Relaxed crystal structures

Co3AuO6 (P63/mmc), relaxed in r2SCAN+U:
{"group": "P6_3/mmc", "cell": {"a": 2.795, "c": 33.829}, "sites": [["Co", "2a", 0, 0, 0], ["Co", "4f", "1/3", "2/3", 0.1361], ["Au", "2d", "2/3", "1/3", 0.25], ["O", "4e", 0, 0, 0.1086], ["O", "4f", "1/3", "2/3", 0.0277], ["O", "4f", "1/3", "2/3", 0.6642]]}

Co3AuO6 (C2/m), relaxed in r2SCAN+U:
{"group": "C2/m", "cell": {"a": 4.955, "b": 8.31, "c": 5.51, "beta": 109.97}, "sites": [["Co", "2a", 0, 0, 0], ["Co", "4g", 0, 0.3385, 0], ["Au", "2c", 0, 0, 0.5], ["O", "8j", 0.8964, 0.1588, 0.1975], ["O", "4i", 0.4047, 0, 0.185]]}

Co3AuO6 (C2/m), relaxed in r2SCAN+U:
{"group": "C2/m", "cell": {"a": 4.879, "b": 8.524, "c": 6.135, "beta": 104.73}, "sites": [["Co", "2a", 0, 0, 0], ["Co", "4g", 0, 0.3295, 0], ["Au", "2d", 0.5, 0, 0.5], ["O", "8j", 0.8813, 0.1678, 0.156], ["O", "4i", 0.3877, 0, 0.1638]]}

Co3AuO6 (P-1), relaxed in r2SCAN+U:
{"group": "P-1", "cell": {"a": 6.97, "b": 5.524, "c": 6.051, "alpha": 76.62, "beta": 71.3, "gamma": 78.17}, "sites": [["Co", "1a", 0, 0, 0], ["Co", "1c", 0, 0.5, 0], ["Co", "2i", 0.154, 0.127, 0.3412], ["Co", "2i", 0.1781, 0.6234, 0.3224], ["Au", "2i", 0.428, 0.9419, 0.8102], ["O", "2i", 0.1976, 0.1908, 0.9973], ["O", "2i", 0.2048, 0.7132, 0.9882], ["O", "2i", 0.9791, 0.9154, 0.3292], ["O", "2i", 0.9769, 0.4333, 0.3264], ["O", "2i", 0.3471, 0.8423, 0.3572], ["O", "2i", 0.3477, 0.3045, 0.3526]]}

Co3AuO6 (P-1), relaxed in r2SCAN+U:
{"group": "P-1", "cell": {"a": 4.74, "b": 5.137, "c": 32.853, "alpha": 87.76, "beta": 82.92, "gamma": 90.08}, "sites": [["Co", "2i", 0.7544, 0.0528, 0.2882], ["Co", "2i", 0.2524, 0.5534, 0.2883], ["Co", "2i", 0.2924, -0.0222, 0.2466], ["Co", "2i", 0.7856, 0.4778, 0.2467], ["Co", "2i", 0.3442, 0.6479, 0.1811], ["Co", "2i", 0.8459, 0.1479, 0.1811], ["Co", "2i", 0.8804, 0.572, 0.1396], ["Co", "2i", 0.3806, 0.072, 0.1396], ["Co", "2i", 0.9365, 0.2412, 0.0742], ["Co", "2i", 0.4366, 0.7412, 0.0742], ["Co", "2i", 0.472, 0.1654, 0.0327], ["Co", "2i", 0.972, 0.6654, 0.0327], ["Au", "2i", 0.1824, 0.1511, 0.3648], ["Au", "2i", 0.697, 0.6477, 0.3656], ["Au", "2i", 0.5851, 0.0616, 0.4315], ["Au", "1b", 0, 0, 0.5], ["Au", "1h", 0.5, 0.5, 0.5], ["O", "2i", 0.0765, 0.2671, 0.2673], ["O", "2i", -0.0337, 0.767, 0.2673], ["O", "2i", 0.5897, 0.392, 0.2987], ["O", "2i", 0.3997, 0.8914, 0.2986], ["O", "2i", 0.4486, 0.6434, 0.235], ["O", "2i", 0.6494, 0.1436, 0.235], ["O", "2i", 0.6667, 0.86, 0.1604], ["O", "2i", 0.5587, 0.36, 0.1604], ["O", "2i", 0.1839, -0.0167, 0.1926], ["O", "2i", -0.0137, 0.4834, 0.1927], ["O", "2i", 0.0417, 0.2372, 0.128], ["O", "2i", 0.2394, 0.7371, 0.128], ["O", "2i", 0.2581, 0.4533, 0.0534], ["O", "2i", 0.1504, 0.9533, 0.0535], ["O", "2i", 0.7752, 0.5761, 0.0858], ["O", "2i", 0.5779, 0.0762, 0.0858], ["O", "2i", 0.6333, 0.8306, 0.0211], ["O", "2i", 0.8308, 0.3305, 0.0211], ["O", "2i", 0.0703, 0.493, 0.343], ["O", "2i", -0.1545, -0.0086, 0.3428], ["O", "2i", 0.3656, 0.8457, 0.3954], ["O", "2i", 0.4634, 0.3452, 0.3945], ["O", "2i", 0.7955, 0.2779, 0.4687], ["O", "2i", 0.7313, 0.7881, 0.4697]]}

Co3AuO6 (P21/c), relaxed in r2SCAN+U:
{"group": "P2_1/c", "cell": {"a": 9.084, "b": 4.689, "c": 5.078, "beta": 109.56}, "sites": [["Co", "2a", 0, 0, 0], ["Co", "4e", 0.1963, 0.9941, 0.7017], ["Au", "2d", 0.5, 0, 0.5], ["O", "4e", 0.0873, 0.8134, 0.3526], ["O", "4e", 0.1981, 0.1516, 0.0412], ["O", "4e", 0.4026, 0.8431, 0.7668]]}

Co3AuO6 (P21/c), no spin, relaxed in r2SCAN+U:
{"group": "P2_1/c", "cell": {"a": 8.319, "b": 4.645, "c": 5.209, "beta": 110.06}, "sites": [["Co", "2a", 0, 0, 0], ["Co", "4e", 0.1796, 1.0077, 0.6998], ["Au", "2d", 0.5, 0, 0.5], ["O", "4e", 0.0756, 0.8246, 0.3541], ["O", "4e", 0.2173, 0.149, 0.0546], ["O", "4e", 0.3995, 0.8674, 0.777]]}

Co3AuO6 (P2/m), relaxed in r2SCAN+U:
{"group": "P2/m", "cell": {"a": 4.701, "b": 3.04, "c": 9.154, "beta": 87.9}, "sites": [["Co", "1a", 0, 0, 0], ["Co", "2n", 0.4254, 0.5, 0.1652], ["Au", "1g", 0.5, 0, 0.5], ["O", "2n", 0.7625, 0.5, 0.0566], ["O", "2m", 0.1983, 0, 0.1764], ["O", "2n", 0.5617, 0.5, 0.3615]]}

Co3AuO6 (P2/m), relaxed in HSE06:
{"group": "P2/m", "cell": {"a": 4.686, "b": 3.013, "c": 8.947, "beta": 74.44}, "sites": [["Co", "1a", 0, 0, 0], ["Co", "2n", 0.3484, 0.5, 0.1757], ["Au", "1g", 0.5, 0, 0.5], ["O", "2n", 0.7376, 0.5, 0.0594], ["O", "2m", 0.1151, 0, 0.1869], ["O", "2n", 0.3941, 0.5, 0.3823]]}

Co3AuO6 (C2/m), relaxed in HSE06:
{"group": "C2/m", "cell": {"a": 4.945, "b": 8.282, "c": 5.484, "beta": 110.14}, "sites": [["Co", "2a", 0, 0, 0], ["Co", "4g", 0, 0.3386, 0], ["Au", "2c", 0, 0, 0.5], ["O", "8j", 0.897, 0.1576, 0.1989], ["O", "4i", 0.4042, 0, 0.1824]]}

Co3AuO6 (P-1), relaxed in r2SCAN+U:
{"group": "P-1", "cell": {"a": 4.86, "b": 4.967, "c": 5.417, "alpha": 80.46, "beta": 107.9, "gamma": 120.93}, "sites": [["Co", "1a", 0, 0, 0], ["Co", "2i", 0.3314, 0.676, 0.9787], ["Au", "1h", 0.5, 0.5, 0.5], ["O", "2i", 0.3845, -0.0212, 0.1821], ["O", "2i", 0.0903, 0.335, 0.1921], ["O", "2i", 0.7097, 0.6576, 0.1959]]}

CoAuO3 (P-1), no spin, relaxed in r2SCAN+U:
{"group": "P-1", "cell": {"a": 4.697, "b": 5.162, "c": 18.855, "alpha": 81.72, "beta": 91.94, "gamma": 90.22}, "sites": [["Co", "2i", 0.0184, 0.1905, 0.1299], ["Co", "2i", 0.5163, 0.6912, 0.1301], ["Co", "2i", 0.5118, 0.1419, 0.0575], ["Co", "2i", 0.0035, 0.6419, 0.0576], ["Au", "2i", 0.5294, 0.239, 0.264], ["Au", "2i", 0.0455, 0.7352, 0.2655], ["Au", "2i", 0.0079, 0.1057, 0.3804], ["Au", "1f", 0.5, 0, 0.5], ["Au", "1g", 0, 0.5, 0.5], ["O", "2i", 0.3193, 0.4178, 0.0932], ["O", "2i", 0.2056, 0.9178, 0.0933], ["O", "2i", 0.8665, 0.521, 0.1485], ["O", "2i", 0.6731, 0.0206, 0.1484], ["O", "2i", 0.654, 0.8155, 0.0374], ["O", "2i", 0.8561, 0.3156, 0.0372], ["O", "2i", 0.3954, 0.5949, 0.2258], ["O", "2i", 0.1672, 0.0933, 0.2253], ["O", "2i", 0.746, 0.9139, 0.3178], ["O", "2i", 0.844, 0.4133, 0.3165], ["O", "2i", 0.2611, 0.2975, 0.4455], ["O", "2i", 0.1997, 0.8069, 0.4466]]}

Co3AuO6 (C2/m), relaxed in r2SCAN+U:
{"group": "C2/m", "cell": {"a": 11.385, "b": 2.881, "c": 6.224, "beta": 106.55}, "sites": [["Co", "2a", 0, 0, 0], ["Co", "4i", 0.2604, 0, 0.8064], ["Au", "2d", 0, 0.5, 0.5], ["O", "4i", 0.1622, 0, 1.0039], ["O", "4i", 0.3169, 0, 0.3722], ["O", "4i", 0.4511, 0, 0.7886]]}
